Relaxed structures from a DFT study of interstitial H in amorphous In-Ga-Zn oxide (In:Ga:Zn = 1:4:1)

They can include metastable forms and reference structures, such as a clean host or a free molecule. Learned potentials proposed many of the starting structures, and made any amorphous part.

A periodic cell (Ga48HIn12O102Zn12, charge -1), relaxed in r2SCAN:
175
Lattice="12.9534 0 0 0 12.9534 0 0 0 12.9534" pbc="T T T"
O 6.743 0.454 0.043
O 12.235 5.285 0.041
O 4.683 5.454 0.071
O 3.638 12.067 0.099
O 1.779 9.049 0.36
O 8.855 9.221 0.403
Ga 0.301 10.136 0.387
O 9.924 6.629 0.641
O 2.677 3.448 0.903
Ga 2.913 5.375 1.082
O 7.212 6.781 1.183
Zn 10.571 8.367 1.288
Zn 5.401 7.006 1.526
Zn 7.371 9.969 1.468
O 1.273 0.296 1.6
O 10.495 3.553 1.568
In 7.202 1.855 1.712
O 5.847 3.428 1.721
Ga 9.667 12.463 1.677
O 9.149 1.264 1.994
In 12.44 4.596 1.952
Zn 2.809 8.648 2.029
In 2.848 11.935 1.99
O 3.61 6.834 2.095
O 0.65 10.791 2.136
O 11.385 0.092 2.166
O 12.807 2.609 2.442
O 1.463 5.278 2.378
In 9.244 5.527 2.388
O 8.304 11.475 2.392
Ga 10.95 1.979 2.487
In 1.929 2.15 2.483
O 3.74 10.234 2.513
O 6.322 8.968 2.804
O 3.591 0.788 2.869
O 11.2 9.076 2.913
Ga 12.921 12.42 2.978
O 11.39 5.776 3.297
O 1.485 8.068 3.316
O 6.511 0.705 3.367
Zn 6.004 4.436 3.362
O 8.951 7.497 3.4
H 8.339 3.902 3.647
Ga 1.879 6.365 3.795
Ga 7.181 7.646 3.759
In 0.076 9.433 3.779
Ga 4.917 1.413 3.941
Zn 4.957 9.868 3.94
Ga 7.665 12.282 3.92
O 5.934 6.273 3.986
O 1.028 0.494 4.125
O 7.63 3.409 4.136
O 4.75 3.206 4.263
Ga 10.062 8.636 4.28
O 11.067 2.052 4.354
O 1.759 3.091 4.37
O 12.25 11.362 4.427
Zn 0.064 2.145 4.748
O 3.271 5.62 4.809
O 6.542 11.133 4.843
Ga 11.869 6.137 4.992
O 9.215 10.052 5.038
O 9.07 12.782 4.997
Ga 3.223 3.798 5.11
O 4.035 8.432 5.134
Zn 2.547 12.832 5.146
O 0.748 6.25 5.345
Ga 4.66 6.719 5.337
O 3.566 11.115 5.273
O 11.288 7.858 5.473
O 4.35 0.801 5.642
Ga 10.085 1.278 5.649
O 7.26 8.133 5.595
O 1.019 9.68 5.733
Ga 7.893 3.679 5.952
Ga 2.857 9.557 6.038
Ga 7.512 9.915 6.041
Ga 0.085 11.287 6.1
Ga 9.964 11.431 6.128
O 11.374 4.957 6.305
O 8.42 5.374 6.388
In 5.203 11.878 6.411
O 12.68 2.107 6.724
O 9.158 2.48 6.66
O 1.344 12.48 6.682
O 6.534 2.876 6.846
O 3.503 3.258 6.844
O 10.806 0.072 6.879
O 5.389 6.024 6.897
O 11.513 10.609 6.907
Ga 4.954 1.984 7.03
Ga 1.297 6.203 7.132
O 5.872 9.998 7.057
In 7.208 6.871 7.278
O 8.591 10.862 7.304
Ga 12.261 3.745 7.421
O 6.337 0.357 7.53
In 11.688 8.688 7.45
O 0.989 4.463 7.696
O 2.984 6.448 7.714
Ga 0.622 0.812 7.756
In 9.979 5.61 7.792
O 2.868 9.391 7.883
O 0.188 7.35 8.077
In 7.855 1.685 8.203
O 10.094 7.67 8.234
Ga 2.333 3.338 8.322
O 4.205 11.956 8.268
Ga 4.479 5.428 8.489
O 7.295 8.449 8.68
Ga 10.941 0.138 8.815
O 4.387 1.64 8.779
O 11.222 4.326 8.832
Ga 6.093 9.819 8.841
O 12.744 12.528 8.846
O 1.428 1.901 8.96
Zn 3.33 7.858 9.043
O 9.08 0.114 9.058
O 5.941 4.258 9.077
O 8.27 6.106 9.061
Ga 3.249 10.692 9.089
Ga 8.496 11.321 9.085
Ga 5.483 0.022 9.255
O 8.579 3.313 9.368
O 11.392 1.81 9.549
O 3.445 4.161 9.479
Ga 8.854 8.01 9.64
O 12.447 9.568 9.623
O 6.737 11.396 9.606
O 4.735 6.724 9.816
Ga 4.943 2.953 9.933
Ga 7.505 4.702 9.947
Ga 0.227 7.91 9.879
Ga 10.294 3.21 10.041
O 4.653 9.639 10.032
O 6.616 1.504 10.084
O 9.14 9.887 10.079
Ga -0.001 11.264 10.249
O 2.035 11.424 10.223
O 1.962 8.125 10.414
O 11.034 11.911 10.526
Zn 0.235 2.089 10.577
O 12.428 6.531 10.834
O 4.676 12.644 10.904
O 1.237 3.695 11.246
O 9.519 7.395 11.265
O 10.072 4.444 11.417
Ga 2.89 12.575 11.407
Ga 5.412 6.52 11.527
O 6.775 7.933 11.544
Ga 7.56 1.476 11.642
O 9.405 1.656 11.563
O 6.74 5.149 11.552
Ga 10.693 0.349 11.738
O 2.026 1.199 11.728
Ga 5.506 9.281 11.714
O 4.596 2.927 11.757
Ga 0.606 5.33 11.758
In 10.127 10.197 11.854
Ga 10.809 6.094 11.957
O 12.099 1.435 12.125
Ga 2.732 2.903 12.094
Ga 2.507 7.895 12.129
O 0.329 11.529 12.124
O 4.325 8.026 12.387
O 2.065 6.146 12.528
Ga 5.439 12.21 12.551
O 7.538 2.971 12.768
Ga 8.242 7.506 12.77
O 6.143 10.545 12.845
Zn 0.469 0.398 12.898
Zn 9.562 3.288 12.896
Ga 5.869 3.996 12.877
O 11.697 9.285 12.887
O 9.899 12.049 12.877

A periodic cell (Ga48HIn12O102Zn12, charge -1), relaxed in HSE06:
175
Lattice="12.9534 0 0 0 12.9534 0 0 0 12.9534" pbc="T T T"
O 6.743 0.452 0.032
O 12.239 5.313 0.064
O 4.685 5.453 0.07
O 3.65 12.079 0.09
O 1.762 9.032 0.35
O 8.853 9.231 0.396
Ga 0.297 10.132 0.372
O 9.911 6.637 0.643
O 2.677 3.448 0.908
Ga 2.893 5.376 1.087
O 7.19 6.836 1.176
Zn 10.565 8.373 1.298
O 10.539 3.508 1.543
Zn 5.375 6.989 1.488
Zn 7.374 9.977 1.477
O 1.284 0.304 1.595
In 7.201 1.844 1.693
O 5.869 3.424 1.714
Ga 9.671 12.478 1.678
O 9.139 1.265 2.004
In 12.421 4.588 1.959
Zn 2.787 8.655 2.026
In 2.872 11.972 1.976
O 3.593 6.837 2.078
O 0.634 10.8 2.11
O 11.386 0.101 2.177
O 1.448 5.274 2.381
In 9.202 5.532 2.393
O 8.315 11.489 2.398
Ga 10.956 1.975 2.504
In 1.934 2.154 2.485
O 12.822 2.618 2.492
O 3.688 10.257 2.537
O 6.329 9.01 2.836
O 3.609 0.81 2.85
O 11.224 9.03 2.94
Ga 12.932 12.425 2.966
O 11.388 5.759 3.304
O 1.475 8.06 3.318
O 6.516 0.711 3.356
Zn 6.058 4.432 3.366
O 8.938 7.523 3.391
H 8.358 3.87 3.68
In 0.098 9.454 3.748
Ga 1.857 6.358 3.797
Ga 7.172 7.663 3.758
Ga 4.927 1.423 3.936
Zn 4.939 9.881 3.939
Ga 7.674 12.296 3.923
O 5.932 6.284 3.985
O 1.052 0.478 4.115
O 7.648 3.401 4.173
O 4.775 3.214 4.264
Ga 10.063 8.624 4.293
O 11.063 2.036 4.367
O 1.797 3.068 4.37
O 12.272 11.359 4.409
Zn 0.077 2.136 4.734
O 3.262 5.626 4.805
O 6.561 11.157 4.86
Ga 11.853 6.13 4.993
O 9.228 10.051 5.043
O 9.074 12.777 5.012
Ga 3.247 3.803 5.098
O 4.037 8.437 5.139
Zn 2.558 12.835 5.173
O 0.731 6.248 5.347
Ga 4.654 6.723 5.324
O 3.588 11.124 5.294
O 11.237 7.821 5.511
O 4.371 0.805 5.636
O 7.277 8.136 5.601
Ga 10.088 1.266 5.662
O 1.043 9.692 5.702
Ga 7.902 3.669 5.981
Ga 2.869 9.565 6.041
Ga 7.523 9.92 6.036
Ga 0.094 11.277 6.081
Ga 9.969 11.423 6.138
O 11.36 4.955 6.304
O 8.411 5.367 6.411
In 5.224 11.883 6.417
O 12.677 2.11 6.718
O 9.153 2.456 6.677
O 1.324 12.485 6.681
O 3.504 3.253 6.832
O 10.811 0.059 6.889
O 6.539 2.876 6.873
O 5.375 6.058 6.902
O 11.53 10.589 6.883
Ga 4.959 1.986 7.031
Ga 1.277 6.203 7.131
O 5.892 10.009 7.057
In 7.202 6.873 7.273
O 8.612 10.839 7.315
Ga 12.245 3.744 7.411
O 6.344 0.359 7.532
In 11.67 8.682 7.452
O 0.97 4.464 7.688
O 2.961 6.441 7.715
Ga 0.605 0.813 7.754
In 9.978 5.627 7.784
O 2.879 9.401 7.882
O 0.179 7.36 8.076
In 7.854 1.677 8.218
Ga 2.322 3.343 8.294
O 10.106 7.664 8.264
O 4.223 11.954 8.266
Ga 4.465 5.439 8.487
O 7.297 8.44 8.682
Ga 10.938 0.146 8.825
O 4.396 1.639 8.775
O 11.195 4.324 8.81
Ga 6.106 9.819 8.836
O 1.421 1.911 8.941
O 12.74 12.541 8.861
O 8.262 6.1 9.047
Zn 3.302 7.853 9.039
O 9.081 0.105 9.051
O 5.919 4.268 9.077
Ga 3.268 10.696 9.089
Ga 8.506 11.312 9.089
Ga 5.494 0.024 9.251
O 8.562 3.303 9.394
O 3.43 4.159 9.454
O 11.381 1.821 9.55
Ga 8.849 8.004 9.648
O 12.455 9.568 9.622
O 6.749 11.39 9.597
O 4.711 6.722 9.821
Ga 4.918 2.965 9.922
Ga 7.489 4.705 9.93
Ga 0.214 7.905 9.881
Ga 10.286 3.222 10.034
O 4.668 9.644 10.026
O 6.62 1.493 10.082
O 9.141 9.883 10.097
Ga -0.001 11.261 10.241
O 2.052 11.428 10.215
O 1.946 8.111 10.418
O 11.029 11.912 10.526
Zn 0.236 2.094 10.571
O 12.422 6.529 10.843
O 4.688 12.634 10.897
O 1.229 3.698 11.265
O 9.496 7.37 11.266
O 10.104 4.43 11.427
Ga 2.907 12.58 11.393
O 6.728 5.139 11.54
Ga 5.41 6.516 11.518
O 6.765 7.928 11.539
Ga 7.563 1.477 11.634
O 9.403 1.64 11.571
Ga 10.698 0.348 11.736
O 2.045 1.198 11.724
O 4.582 2.942 11.745
Ga 5.502 9.273 11.707
Ga 0.594 5.331 11.771
In 10.116 10.212 11.867
Ga 10.8 6.09 11.973
O 12.116 1.411 12.111
Ga 2.725 2.906 12.101
Ga 2.502 7.884 12.126
O 0.338 11.515 12.106
O 4.317 8.024 12.376
O 2.062 6.139 12.527
Ga 5.45 12.204 12.539
O 7.534 2.964 12.759
Ga 8.24 7.517 12.769
O 6.131 10.537 12.838
Zn 0.493 0.379 12.879
Zn 9.566 3.275 12.896
Ga 5.867 3.993 12.872
O 11.679 9.304 12.891
O 9.919 12.053 12.887

A periodic cell (Ga48HIn12O102Zn12, charge -1), relaxed in r2SCAN:
175
Lattice="12.9534 0 0 0 12.9534 0 0 0 12.9534" pbc="T T T"
Zn 9.561 3.204 0.02
Ga 8.207 7.368 0.029
O 11.659 9.155 0.021
O 12.184 5.24 0.079
O 4.682 5.411 0.137
O 3.704 12.108 0.073
O 1.748 9.028 0.361
Ga 0.248 10.084 0.371
O 8.812 9.097 0.583
O 9.88 6.513 0.778
O 2.637 3.424 0.928
Ga 2.842 5.341 1.111
O 9.505 1.362 1.162
O 7.298 6.432 1.406
Zn 10.573 8.251 1.401
O 1.208 0.214 1.528
Zn 7.348 10.044 1.501
Ga 9.703 12.478 1.468
O 5.918 3.378 1.734
Zn 5.433 6.69 1.716
In 7.391 1.843 1.774
O 10.223 3.766 1.786
In 2.825 11.891 1.913
In 12.332 4.653 2.022
Zn 2.817 8.592 2.019
O 12.676 2.613 2.062
O 3.573 6.772 2.108
O 0.587 10.739 2.121
O 11.304 0.017 2.25
O 8.301 11.63 2.279
Ga 10.916 1.985 2.375
In 1.757 2.089 2.438
O 1.357 5.299 2.395
O 3.721 10.201 2.479
In 9.2 5.45 2.624
O 6.367 8.987 2.831
O 3.399 0.711 2.98
O 11.22 8.868 3.044
Ga 12.862 12.361 2.968
O 6.288 0.495 3.167
H 8.324 1.956 3.312
O 1.497 8.054 3.339
Zn 6.057 4.395 3.39
O 11.26 5.677 3.483
O 8.899 7.345 3.551
Ga 4.861 1.387 3.844
Ga 1.812 6.345 3.833
In 0.095 9.414 3.809
O 5.812 6.335 3.949
Ga 7.126 7.661 3.853
Zn 4.941 9.89 3.93
Ga 7.609 12.317 3.858
O 7.924 4.364 3.961
O 0.916 0.531 4.058
O 11.108 2.054 4.243
O 4.695 3.191 4.156
O 1.648 3.115 4.293
Ga 10.037 8.518 4.395
O 12.263 11.308 4.445
O 3.214 5.604 4.821
O 6.56 11.134 4.831
Zn 0.033 2.104 4.86
Ga 3.163 3.765 5.025
O 9.219 10.026 4.998
O 9.021 12.761 4.957
Zn 2.558 12.863 4.988
Ga 11.802 6.059 5.168
O 4.032 8.453 5.157
O 3.588 11.126 5.243
O 0.691 6.222 5.389
Ga 4.591 6.721 5.364
Ga 10.053 1.277 5.496
O 4.367 0.835 5.596
O 11.175 7.753 5.65
Ga 8.009 3.876 5.732
O 7.253 8.166 5.659
O 1.046 9.678 5.764
Ga 2.879 9.591 6.068
Ga 7.531 9.96 6.052
Ga 0.105 11.285 6.125
Ga 9.994 11.421 6.068
O 9.178 2.561 6.447
In 5.204 11.932 6.386
O 11.354 4.866 6.467
O 6.599 2.964 6.551
O 8.469 5.462 6.555
O 1.405 12.504 6.572
O 10.875 0.088 6.705
O 12.759 2.11 6.787
O 3.499 3.272 6.763
Ga 5.028 2.067 6.926
O 5.39 6.075 6.903
O 11.523 10.598 6.906
O 5.927 10.089 7.096
Ga 1.275 6.174 7.177
O 8.688 10.816 7.317
In 7.202 6.917 7.361
O 6.355 0.468 7.454
Ga 12.261 3.683 7.611
In 11.63 8.702 7.553
Ga 0.753 0.789 7.738
O 2.977 6.475 7.697
O 1.002 4.44 7.769
O 2.926 9.435 7.919
In 7.892 1.814 8.03
In 9.98 5.576 7.98
O 0.154 7.324 8.102
Ga 2.394 3.315 8.289
O 4.268 11.986 8.285
O 10.11 7.65 8.408
Ga 4.483 5.456 8.48
Ga 10.995 0.189 8.649
O 4.428 1.712 8.685
O 12.809 12.482 8.731
O 9.111 0.21 8.82
O 7.252 8.471 8.791
Ga 6.155 9.935 8.885
O 1.533 1.861 8.971
O 5.957 4.25 8.982
O 11.29 4.374 9.035
Zn 3.327 7.871 9.05
Ga 3.31 10.733 9.135
Ga 8.609 11.397 9.082
Ga 5.544 0.117 9.207
O 8.646 3.422 9.216
O 8.236 6.16 9.199
O 11.464 1.872 9.353
O 3.464 4.181 9.458
O 12.412 9.53 9.632
O 6.834 11.526 9.581
Ga 8.816 7.998 9.741
O 4.732 6.73 9.837
Ga 4.962 2.973 9.912
Ga 7.476 4.681 9.936
Ga 0.193 7.862 9.899
O 6.64 1.62 10.021
Ga 10.271 3.132 10.092
O 4.731 9.702 10.091
O 9.094 9.894 10.134
Ga 12.879 11.261 10.187
O 2.065 11.445 10.256
O 10.97 11.957 10.269
O 1.933 8.084 10.406
Zn 0.245 2.077 10.513
O 12.385 6.527 10.905
O 4.74 12.732 10.878
O 9.41 1.637 11.293
O 1.209 3.676 11.251
O 9.511 7.438 11.415
Ga 2.958 12.628 11.378
O 10.027 4.375 11.498
O 6.653 5.068 11.527
Ga 10.629 0.268 11.59
Ga 7.572 1.497 11.592
Ga 5.347 6.468 11.575
O 2.013 1.188 11.747
O 4.563 2.922 11.74
Ga 0.553 5.292 11.784
O 6.74 7.825 11.801
Ga 5.491 9.229 11.786
In 10.045 9.939 11.931
O 12.058 1.339 11.969
Ga 10.754 6.037 12.028
Ga 2.707 2.896 12.106
Ga 2.452 7.862 12.127
O 0.172 11.449 12.072
O 4.257 7.992 12.361
O 2.024 6.108 12.544
Ga 5.511 12.229 12.512
O 7.553 2.952 12.749
O 9.958 11.887 12.721
Zn 0.412 0.337 12.818
O 6.162 10.54 12.844
O 6.846 0.434 12.946
Ga 5.861 3.922 12.9

A periodic cell (Ga48HIn12O102Zn12, charge -1), relaxed in HSE06:
175
Lattice="12.9534 0 0 0 12.9534 0 0 0 12.9534" pbc="T T T"
Zn 9.562 3.196 0.029
Ga 8.204 7.362 0.037
O 11.634 9.173 0.016
O 12.191 5.269 0.099
O 4.684 5.415 0.133
O 3.719 12.118 0.064
O 1.723 9.009 0.351
Ga 0.237 10.079 0.355
O 8.804 9.094 0.585
O 9.877 6.513 0.791
O 2.633 3.428 0.931
Ga 2.832 5.347 1.113
O 9.514 1.372 1.173
O 7.295 6.443 1.413
Zn 10.575 8.255 1.406
O 1.221 0.213 1.525
Zn 7.35 10.055 1.508
Ga 9.714 12.495 1.475
O 5.926 3.383 1.722
Zn 5.426 6.69 1.702
In 7.378 1.84 1.758
O 10.229 3.772 1.796
In 2.858 11.928 1.902
In 12.335 4.654 2.025
Zn 2.795 8.602 2.011
O 12.681 2.624 2.089
O 3.566 6.778 2.094
O 0.561 10.74 2.096
O 11.312 0.029 2.257
O 8.313 11.645 2.283
Ga 10.918 1.994 2.388
In 1.76 2.089 2.436
O 1.353 5.303 2.4
O 3.682 10.222 2.497
In 9.218 5.451 2.642
O 6.374 9.004 2.849
O 3.415 0.734 2.955
Ga 12.874 12.364 2.955
O 11.235 8.833 3.064
O 6.294 0.5 3.172
H 8.309 1.955 3.288
O 1.489 8.052 3.34
Zn 6.08 4.388 3.389
O 11.269 5.669 3.486
O 8.898 7.343 3.559
Ga 4.866 1.389 3.844
Ga 1.807 6.348 3.834
In 0.106 9.428 3.781
O 5.815 6.338 3.949
Ga 7.127 7.663 3.854
Zn 4.929 9.891 3.927
Ga 7.619 12.328 3.862
O 0.94 0.519 4.049
O 7.941 4.367 3.974
O 4.711 3.19 4.161
O 11.107 2.043 4.253
O 1.668 3.102 4.284
Ga 10.039 8.511 4.406
O 12.286 11.305 4.428
O 3.213 5.605 4.816
O 6.577 11.15 4.844
Zn 0.044 2.09 4.852
Ga 3.175 3.766 5.013
O 9.232 10.023 5.006
O 9.031 12.758 4.962
Zn 2.567 12.861 5.018
Ga 11.801 6.065 5.167
O 4.035 8.453 5.161
O 3.607 11.131 5.264
O 0.687 6.225 5.39
Ga 4.592 6.722 5.356
Ga 10.057 1.269 5.508
O 4.38 0.83 5.592
Ga 8.01 3.871 5.743
O 11.146 7.735 5.674
O 7.267 8.167 5.662
O 1.068 9.685 5.736
Ga 7.543 9.962 6.05
Ga 2.89 9.595 6.071
Ga 0.115 11.271 6.106
Ga 9.998 11.417 6.078
O 9.164 2.544 6.448
In 5.223 11.932 6.391
O 11.345 4.873 6.458
O 6.598 2.965 6.564
O 8.455 5.455 6.571
O 1.381 12.509 6.577
O 10.871 0.079 6.718
O 3.488 3.256 6.748
O 12.746 2.112 6.784
Ga 5.028 2.065 6.924
O 5.378 6.107 6.914
O 11.538 10.581 6.881
O 5.95 10.095 7.099
Ga 1.261 6.174 7.178
O 8.707 10.801 7.327
In 7.198 6.921 7.357
O 6.36 0.471 7.454
Ga 12.246 3.688 7.593
In 11.621 8.7 7.557
Ga 0.729 0.79 7.741
O 2.96 6.466 7.702
O 0.985 4.44 7.759
O 2.941 9.442 7.92
In 7.887 1.811 8.034
In 9.98 5.595 7.965
O 0.146 7.329 8.099
Ga 2.381 3.317 8.267
O 4.291 11.98 8.283
O 10.124 7.646 8.431
Ga 4.472 5.464 8.484
Ga 10.985 0.199 8.659
O 4.434 1.709 8.678
O 12.798 12.493 8.749
O 9.104 0.207 8.813
O 7.261 8.462 8.794
Ga 6.171 9.933 8.883
O 1.52 1.87 8.955
O 5.937 4.258 8.983
O 11.253 4.362 9.003
Zn 3.301 7.865 9.047
Ga 3.33 10.735 9.135
Ga 8.622 11.391 9.087
Ga 5.555 0.117 9.203
O 8.621 3.403 9.242
O 8.236 6.154 9.186
O 11.454 1.874 9.368
O 3.453 4.173 9.434
O 12.418 9.526 9.618
O 6.85 11.52 9.575
Ga 8.819 7.988 9.75
O 4.711 6.726 9.845
Ga 4.948 2.975 9.902
Ga 7.46 4.685 9.92
Ga 0.179 7.855 9.898
O 6.634 1.618 10.023
Ga 10.258 3.133 10.089
O 4.751 9.707 10.088
O 9.098 9.886 10.153
Ga 12.859 11.255 10.179
O 2.089 11.449 10.25
O 10.953 11.959 10.266
O 1.914 8.07 10.409
Zn 0.243 2.081 10.515
O 12.379 6.519 10.907
O 4.754 12.726 10.873
O 9.407 1.625 11.297
O 1.203 3.679 11.268
O 9.487 7.405 11.424
Ga 2.976 12.632 11.365
O 10.065 4.354 11.512
O 6.644 5.065 11.514
Ga 10.633 0.269 11.59
Ga 7.573 1.503 11.585
Ga 5.343 6.468 11.573
O 2.031 1.186 11.745
O 4.552 2.938 11.729
Ga 0.547 5.294 11.795
O 6.728 7.821 11.816
Ga 5.489 9.226 11.784
O 12.071 1.317 11.969
Ga 10.747 6.029 12.042
In 10.012 9.955 11.957
O 0.178 11.434 12.05
Ga 2.702 2.899 12.112
Ga 2.446 7.856 12.122
O 4.247 8 12.35
O 2.021 6.105 12.544
Ga 5.523 12.228 12.502
O 7.551 2.95 12.745
O 9.97 11.896 12.732
Zn 0.436 0.314 12.801
O 6.156 10.539 12.841
O 6.847 0.439 12.938
Ga 5.858 3.925 12.891

A periodic cell (Ga48HIn12O102Zn12, charge -1), relaxed in r2SCAN:
175
Lattice="12.9534 0 0 0 12.9534 0 0 0 12.9534" pbc="T T T"
O 12.284 5.275 0.086
O 3.693 12.109 0.08
Zn 9.083 3.881 0.234
O 1.881 8.952 0.225
Ga 0.393 10.05 0.318
O 8.946 9.312 0.389
O 9.914 6.625 0.675
O 2.548 3.291 0.927
O 7.056 7.131 0.86
O 4.898 4.83 1.145
Ga 2.944 5.192 1.241
H 7.511 5.818 1.198
Zn 10.623 8.338 1.275
Zn 7.411 9.961 1.448
O 7.775 4.87 1.535
O 1.258 0.192 1.566
Zn 5.357 6.898 1.556
Ga 9.624 12.497 1.609
In 7.082 1.866 1.773
O 10.344 3.691 1.758
O 3.515 6.911 1.826
O 9.141 1.305 1.893
In 12.399 4.562 1.979
Zn 2.725 8.64 2.036
In 2.877 11.887 1.95
O 11.354 0.059 2.136
O 0.642 10.689 2.093
O 12.72 2.558 2.298
O 1.429 5.194 2.429
O 8.324 11.467 2.366
In 1.825 2.034 2.516
Ga 10.884 1.966 2.47
O 3.733 10.177 2.488
In 9.341 5.2 2.94
O 6.441 9.048 2.86
Ga 12.882 12.363 2.927
O 3.526 0.674 2.994
Zn 6.223 4.337 3.033
O 11.162 8.861 2.991
O 1.379 7.976 3.266
O 6.562 0.611 3.536
O 11.359 5.554 3.534
O 8.906 7.201 3.56
O 5.873 6.319 3.688
Ga 1.747 6.312 3.843
Ga 7.155 7.662 3.803
In 0.037 9.397 3.759
Ga 4.959 1.389 3.9
Zn 4.995 9.895 3.911
Ga 7.707 12.182 3.945
O 4.793 3.225 3.998
O 0.94 0.494 4.079
O 7.967 4.044 4.072
O 11.083 2.033 4.341
O 1.772 3.021 4.388
Ga 10.028 8.442 4.359
O 12.234 11.31 4.391
O 3.261 5.606 4.645
Zn 0.046 2.119 4.837
O 6.573 11.067 4.88
O 9.174 12.683 4.94
Ga 3.303 3.783 4.968
O 4.042 8.423 5.045
Zn 2.563 12.863 5.032
Ga 4.672 6.696 5.129
O 9.199 9.896 5.066
Ga 11.809 6.009 5.227
O 3.601 11.137 5.218
O 0.696 6.144 5.402
O 4.338 0.871 5.625
Ga 10.111 1.218 5.631
O 11.229 7.734 5.6
O 7.158 8.075 5.627
O 1.067 9.671 5.652
Ga 7.975 3.774 5.856
Ga 2.901 9.569 5.974
Ga 7.483 9.846 6.103
Ga 0.102 11.245 6.062
Ga 9.995 11.345 6.086
In 5.218 11.925 6.368
O 9.174 2.464 6.574
O 11.319 4.873 6.553
O 8.444 5.387 6.625
O 5.429 5.882 6.614
O 1.36 12.467 6.59
O 6.594 2.904 6.692
O 10.862 0.007 6.842
O 12.673 2.095 6.792
O 3.596 3.394 6.765
O 11.543 10.521 6.868
Ga 5.018 2.033 6.972
O 5.805 10.023 7.06
Ga 1.264 6.129 7.179
O 8.589 10.89 7.265
In 7.108 6.831 7.357
O 6.34 0.417 7.486
O 2.997 6.44 7.527
In 11.649 8.634 7.551
Ga 0.681 0.768 7.722
Ga 12.216 3.659 7.665
O 0.965 4.413 7.782
O 2.868 9.421 7.829
In 7.885 1.75 8.135
In 9.916 5.521 8.085
O 0.222 7.333 8.114
Ga 4.482 5.358 8.175
O 4.205 12.019 8.231
Ga 2.381 3.304 8.25
O 10.124 7.594 8.392
O 7.419 8.575 8.495
O 4.364 1.712 8.704
Ga 10.98 0.141 8.771
Ga 6.124 9.842 8.825
O 12.791 12.497 8.808
O 1.506 1.858 8.917
Zn 3.322 7.832 8.869
O 9.11 0.149 8.989
O 5.96 4.235 8.983
Ga 3.298 10.711 9.035
Ga 8.515 11.364 9.045
O 11.263 4.326 9.118
Ga 5.496 0.076 9.209
O 5.025 6.876 9.231
O 8.644 3.406 9.31
O 8.118 6.186 9.251
O 3.457 4.268 9.357
O 11.411 1.829 9.48
O 6.754 11.434 9.569
Ga 8.812 8.086 9.68
O 12.528 9.529 9.666
Ga 4.881 3.023 9.868
Ga 0.317 7.869 9.92
O 6.621 1.543 9.994
Ga 7.456 4.641 9.982
O 4.679 9.682 10.019
O 9.191 9.952 10.05
Ga 0.049 11.258 10.226
O 2.079 11.388 10.199
Ga 10.245 3.133 10.267
O 2.093 7.879 10.39
Zn 0.23 2.053 10.502
O 11.087 11.93 10.496
O 12.501 6.536 10.925
Ga 5.711 6.84 10.914
O 4.694 12.692 10.868
O 1.207 3.65 11.194
O 6.979 8.202 11.207
O 9.628 7.479 11.264
O 9.409 1.689 11.416
Ga 2.914 12.551 11.382
O 6.431 5.269 11.467
Ga 7.58 1.486 11.559
O 9.952 4.503 11.556
Ga 10.671 0.377 11.697
O 1.991 1.138 11.689
O 4.466 3.038 11.689
Ga 5.547 9.337 11.688
Ga 0.659 5.282 11.793
In 10.226 10.227 11.813
Ga 10.848 6.111 12.021
O 12.107 1.421 12.07
Ga 2.627 2.839 12.107
Ga 2.658 7.673 12.133
O 4.521 7.789 12.086
O 0.377 11.48 12.101
O 7.368 3.108 12.432
O 2.266 5.897 12.517
Ga 5.492 12.244 12.499
Ga 5.772 3.999 12.745
Ga 8.397 7.63 12.709
O 9.888 12.074 12.813
Zn 0.434 0.356 12.871
O 6.859 0.415 12.892
O 11.746 9.256 12.886
O 6.099 10.542 12.885
